Computed properties of NaScCdH6 (P-6)

NaScCdH6 was built from NaLaCdF6 (P3; itself a constructed crystal) by replacing La by Sc, then replacing F by H.

How was it computed?
We optimised the atoms and lattice with plane-wave HSE06 in our DFT code, keeping the symmetry. For comparison we relaxed it with r2SCAN (our DFT code) and r2SCAN+SOC (our DFT code).

Computing times, on virtual CPUs of a shared AMD EPYC server
Method | k-points | One run
HSE06 (our DFT code) | 6×6×10 | 52 s on 2 CPUs
r2SCAN (our DFT code) | 6×6×10 | 25 s on 1 CPU
MGGAC (VASP) | 6×6×10 | not given
r2SCAN+SOC (our DFT code) | 6×6×10 | 55 s on 1 CPU
DD-RSH-CAM (our DFT code) | 4×4×6 | 76 s on 1 CPU
RPA@r2SCAN (VASP) | n/a | not given
One run is the wall time to compute the 9-atom cell from scratch, at fixed geometry with those k-points, plus any analysis of its bands, orbitals and charges, which differs between methods. One run of DD-RSH-CAM (our DFT code) leaves out the run for its permittivity. The RPA's time for a cell covers about twenty starts of its program, on the primitive cell and several k-meshes, which count as one run.

An atom moved by 1.4 Å as the cell relaxed, so its bonds may not be those that it was built with.

Where are the atoms?
Hexagonal, P-6 (No. 174), with a = 5.675 Å, c = 3.242 Å
H 3k (0.1093, 0.4381, 1/2), 3j (0.3283, 0.3011, 0)
Na 1b (0, 0, 1/2)
Cd 1e (2/3, 1/3, 0)
Sc 1c (1/3, 2/3, 0)

Cd has 3 H at 1.84 Å.

What is known of its stability?
At 0 K, HSE06 finds no imaginary vibration at the zone centre. The RPA's numerical error is about 5 meV per atom in a crystal with a clear gap and 15 in one without, or at times three times that, so it doesn't resolve smaller differences. In RPA@r2SCAN (VASP), at the HSE06 geometry, this crystal's formation energy from the elements is −0.175 eV/atom.

What does the calculation predict?
Band gap (eV): HSE06 gives 3.10, r2SCAN gives 2.56, r2SCAN+SOC gives 2.57
Formation energy (eV/atom): HSE06 gives −0.205, r2SCAN gives −0.229, r2SCAN+SOC gives −0.229
Volume per atom (Å³): HSE06 gives 10.05, r2SCAN gives 9.95, r2SCAN+SOC gives 9.95
Harmonic-mean electron mass (m_e): r2SCAN gives 0.526, r2SCAN+SOC gives 0.527
Harmonic-mean hole mass (m_e): r2SCAN gives 1.71, r2SCAN+SOC gives 1.71
Highest TO phonon at Γ (cm⁻¹): HSE06 gives 1394, r2SCAN gives 1380

In HSE06 the gap is indirect. Local-orbital BLYP in the program SIESTA disagrees on the harmonic-mean hole mass, giving 2.41 m_e.